Relaxed structures: P6422 TaSi2(0001) on P4/nmm LaCuOS(102)

5 cells of TaSi2(0001) on 2 of LaCuOS(102), with [1-100] along [010]; the film is strained by −2.7% and −4.0% in the plane and +1.5% along its normal. The learned potential PET-MAD placed the film on the substrate, for up to three pairs of terminations. DFT then relaxed up to 6 Å on each side of the interface, with the rest of the substrate held and the rest of the film rigid, and the same atoms of each slab alone.

The interface (28 Cu, 28 La, 28 O, 28 S, 60 Si and 30 Ta atoms), relaxed in r2SCAN+rVV10:
202
Lattice="-7.929 0 0 -3.9645 -11.5979 0 0 0 46.08" pbc="T T F"
O -7.929 -10.433 6.949
O -3.965 -10.433 6.949
Cu -7.925 -4.473 7.529
Cu -3.96 -4.473 7.529
S -7.927 -2.178 7.548
S -3.963 -2.178 7.548
La -7.93 -8.196 7.633
La -3.966 -8.196 7.633
La -9.915 -11.361 7.734
La -5.95 -11.361 7.734
S -5.943 -5.617 7.808
S -1.979 -5.617 7.808
O -9.912 -9.106 8.415
O -5.947 -9.106 8.415
Cu -5.946 -3.096 8.532
Cu -1.981 -3.096 8.532
O -7.929 -7.769 9.877
O -3.965 -7.769 9.877
Cu -7.928 -1.899 9.895
Cu -3.963 -1.899 9.895
S -7.923 -11.169 10.396
S -3.959 -11.169 10.396
La -7.932 -5.462 10.473
La -3.967 -5.462 10.473
La -9.913 -8.688 10.774
La -5.949 -8.688 10.774
S -5.943 -2.931 10.87
S -1.979 -2.931 10.87
O -9.911 -6.41 11.322
O -5.947 -6.41 11.322
Cu -5.945 -0.592 11.298
Cu -1.981 -0.592 11.298
Cu -7.929 -10.841 12.766
Cu -3.965 -10.841 12.766
O -7.929 -5.043 12.766
O -3.964 -5.043 12.766
S -7.929 -8.503 13.291
S -3.965 -8.503 13.291
La -7.929 -2.763 13.347
La -3.965 -2.763 13.347
La -9.911 -5.966 13.631
La -5.947 -5.966 13.631
S -5.947 -0.227 13.687
S -1.982 -0.227 13.687
Cu -9.911 -9.486 14.212
Cu -5.947 -9.486 14.212
O -5.947 -3.687 14.212
O -1.982 -3.687 14.212
Cu -7.929 -8.131 15.659
Cu -3.965 -8.131 15.659
O -7.929 -2.332 15.659
O -3.965 -2.332 15.659
S -7.929 -5.792 16.184
S -3.964 -5.792 16.184
La -7.929 -0.053 16.24
La -3.965 -0.053 16.24
La -5.947 -3.256 16.524
La -1.982 -3.256 16.524
S -9.911 -9.115 16.58
S -5.947 -9.115 16.58
Cu -9.911 -6.776 17.106
Cu -5.947 -6.776 17.106
O -5.947 -0.977 17.106
O -1.982 -0.977 17.106
O -7.929 -11.22 18.552
O -3.965 -11.22 18.552
Cu -7.929 -5.421 18.552
Cu -3.965 -5.421 18.552
La -7.929 -8.941 19.133
La -3.965 -8.941 19.133
S -7.929 -3.082 19.078
S -3.965 -3.082 19.078
La -5.947 -0.546 19.418
La -1.982 -0.546 19.418
S -9.911 -6.404 19.474
S -5.947 -6.404 19.474
O -9.911 -9.864 19.999
O -5.947 -9.864 19.999
Cu -5.947 -4.066 19.999
Cu -1.982 -4.066 19.999
O -7.912 -8.488 21.45
O -3.976 -8.47 21.433
Cu -3.937 -2.762 21.445
Cu -7.946 -2.746 21.438
S -7.9 -0.408 21.886
S -3.985 -0.411 21.854
La -7.921 -6.217 22.019
La -3.96 -6.207 22.019
La -5.925 -9.487 22.319
La -9.928 -9.438 22.309
S -5.928 -3.698 22.444
S -1.982 -3.694 22.446
Cu -6.013 -1.362 22.776
Cu -1.902 -1.341 22.841
O -9.909 -7.082 22.882
O -5.936 -7.138 22.89
Cu -4.162 -0.202 24.09
O -7.946 -5.669 24.416
O -3.932 -5.685 24.446
S -8.044 -9.235 24.715
S -3.824 -9.202 24.719
La -7.836 -3.393 24.962
La -4.005 -3.448 25.02
S -1.98 -0.687 25.025
La -5.935 -6.916 25.154
La -9.901 -6.682 25.157
S -5.889 -1.059 25.362
O -5.947 -4.609 26.035
O -1.92 -3.721 26.021
Cu -4.268 -10.966 26.163
Cu -7.491 -10.887 26.228
Cu -9.891 -9.631 26.201
Ta -1.951 -3.115 27.926
Ta -5.868 -0.611 27.915
Si -4.553 -7.591 27.972
Ta -5.909 -5.06 27.956
Si -11.181 -9.892 28.096
Si -8.487 -9.822 28.115
Si -7.227 -7.545 28.097
Si -0.716 -0.703 28.127
Si -3.212 -0.63 28.131
Si -8.533 -5.389 28.209
Si -7.262 -2.809 28.202
Si -4.516 -2.827 28.244
Ta -5.89 -9.905 28.317
Si -3.319 -5.384 28.26
Ta -9.868 -7.593 28.395
Si -10.552 -11.072 30.313
Ta -3.928 -8.729 30.344
Si -5.219 -6.391 30.32
Ta -7.842 -11.063 30.381
Si -5.146 -11.074 30.402
Si -9.126 -8.757 30.447
Si -6.622 -8.705 30.393
Si -9.176 -4.081 30.361
Si -6.606 -4.099 30.372
Ta -3.937 -4.068 30.427
Ta -7.888 -1.775 30.427
Si -2.622 -1.815 30.375
Si -5.209 -1.718 30.367
Ta -7.896 -6.412 30.452
Si -2.688 -6.394 30.452
Ta -9.866 -9.903 32.628
Si -7.238 -9.853 32.61
Si -4.553 -9.926 32.603
Si -8.522 -7.623 32.635
Ta -5.899 -7.565 32.623
Si -3.286 -7.546 32.618
Si -4.559 -5.303 32.615
Ta -1.931 -5.253 32.629
Si -7.237 -5.198 32.629
Si -8.518 -2.979 32.624
Ta -5.903 -2.921 32.624
Si -3.288 -2.877 32.624
Si -7.245 -0.562 32.618
Si -4.551 -0.643 32.615
Ta -1.937 -0.609 32.625
Si -11.202 -9.94 34.841
Ta -5.899 -9.889 34.842
Si -8.524 -9.837 34.839
Ta -9.864 -7.57 34.842
Si -7.237 -7.62 34.841
Si -4.56 -7.518 34.839
Ta -5.899 -5.25 34.842
Si -3.273 -5.3 34.841
Si -8.524 -5.198 34.839
Si -7.237 -2.981 34.841
Si -4.56 -2.878 34.839
Ta -1.935 -2.931 34.842
Si -3.273 -0.661 34.841
Ta -5.899 -0.611 34.842
Si -0.595 -0.559 34.839
Ta -7.883 -11.05 37.033
Si -10.582 -11.049 37.035
Si -5.182 -11.05 37.031
Si -9.146 -8.73 37.031
Si -6.618 -8.73 37.035
Ta -3.918 -8.731 37.033
Ta -7.883 -6.411 37.033
Si -5.182 -6.411 37.031
Si -2.653 -6.41 37.035
Si -9.146 -4.091 37.031
Si -6.618 -4.091 37.035
Ta -3.918 -4.091 37.033
Ta -7.883 -1.772 37.033
Si -5.182 -1.771 37.031
Si -2.653 -1.771 37.035
Ta -9.86 -9.889 39.173
Ta -5.896 -7.57 39.173
Ta -1.931 -5.25 39.173
Ta -5.896 -2.931 39.173
Ta -1.931 -0.611 39.173
Si -7.188 -9.864 39.273
Si -4.605 -9.916 39.273
Si -8.569 -7.597 39.273
Si -3.223 -7.545 39.273
Si -4.605 -5.277 39.273
Si -7.188 -5.225 39.273
Si -8.569 -2.958 39.273
Si -3.223 -2.905 39.273
Si -7.188 -0.586 39.273
Si -4.605 -0.638 39.273

The strained slab of P6422 TaSi2(0001) alone (60 Si and 30 Ta atoms), relaxed in r2SCAN+rVV10:
90
Lattice="-7.929 0 0 -3.9645 -11.5979 0 0 0 25.6" pbc="T T F"
Si -11.164 -9.869 7.168
Si -8.543 -9.906 7.167
Si -4.578 -7.586 7.167
Si -7.199 -7.549 7.168
Si -8.542 -5.267 7.167
Si -3.235 -5.229 7.168
Si -7.199 -2.91 7.168
Si -4.578 -2.947 7.167
Si -3.235 -0.59 7.168
Si -0.614 -0.627 7.167
Ta -5.888 -9.887 7.347
Ta -9.853 -7.568 7.346
Ta -5.888 -5.248 7.346
Ta -1.924 -2.928 7.346
Ta -5.889 -0.609 7.346
Si -5.163 -11.05 9.459
Si -10.58 -11.043 9.459
Ta -7.872 -11.047 9.468
Si -9.128 -8.731 9.459
Si -6.615 -8.724 9.459
Ta -3.907 -8.727 9.467
Ta -7.872 -6.408 9.468
Si -5.163 -6.412 9.459
Si -2.651 -6.404 9.458
Si -9.128 -4.092 9.459
Si -6.615 -4.085 9.458
Ta -3.907 -4.088 9.468
Ta -7.872 -1.769 9.468
Si -5.163 -1.772 9.459
Si -2.651 -1.765 9.458
Ta -9.854 -9.887 11.689
Si -4.551 -9.929 11.682
Si -7.227 -9.846 11.681
Si -8.516 -7.609 11.682
Ta -5.889 -7.568 11.689
Si -3.263 -7.526 11.681
Si -4.551 -5.29 11.682
Si -7.227 -5.206 11.681
Ta -1.925 -5.248 11.689
Si -8.516 -2.97 11.682
Ta -5.89 -2.929 11.689
Si -3.263 -2.887 11.681
Si -4.551 -0.651 11.682
Si -7.227 -0.567 11.681
Ta -1.925 -0.609 11.689
Si -11.192 -9.937 13.908
Ta -5.89 -9.887 13.909
Si -8.515 -9.835 13.906
Ta -9.854 -7.568 13.909
Si -7.228 -7.618 13.908
Si -4.55 -7.515 13.906
Si -3.263 -5.298 13.908
Si -8.515 -5.196 13.906
Ta -5.89 -5.248 13.909
Si -7.228 -2.979 13.908
Si -4.55 -2.876 13.906
Ta -1.925 -2.929 13.909
Si -3.263 -0.659 13.908
Ta -5.89 -0.609 13.909
Si -0.586 -0.557 13.906
Si -10.573 -11.047 16.102
Ta -7.873 -11.048 16.1
Si -5.172 -11.048 16.098
Si -9.137 -8.728 16.098
Si -6.608 -8.728 16.102
Ta -3.909 -8.729 16.1
Ta -7.873 -6.409 16.1
Si -5.172 -6.409 16.098
Si -2.644 -6.408 16.102
Si -9.137 -4.089 16.098
Si -6.608 -4.089 16.102
Ta -3.909 -4.089 16.1
Ta -7.873 -1.77 16.1
Si -5.172 -1.769 16.098
Si -2.644 -1.769 16.102
Ta -9.851 -9.887 18.24
Ta -5.886 -7.568 18.24
Ta -1.922 -5.248 18.24
Ta -5.886 -2.929 18.24
Ta -1.922 -0.609 18.24
Si -7.178 -9.862 18.34
Si -4.595 -9.914 18.34
Si -8.56 -7.595 18.34
Si -3.213 -7.542 18.34
Si -4.595 -5.275 18.34
Si -7.178 -5.223 18.34
Si -8.56 -2.955 18.34
Si -3.213 -2.903 18.34
Si -7.178 -0.584 18.34
Si -4.595 -0.636 18.34
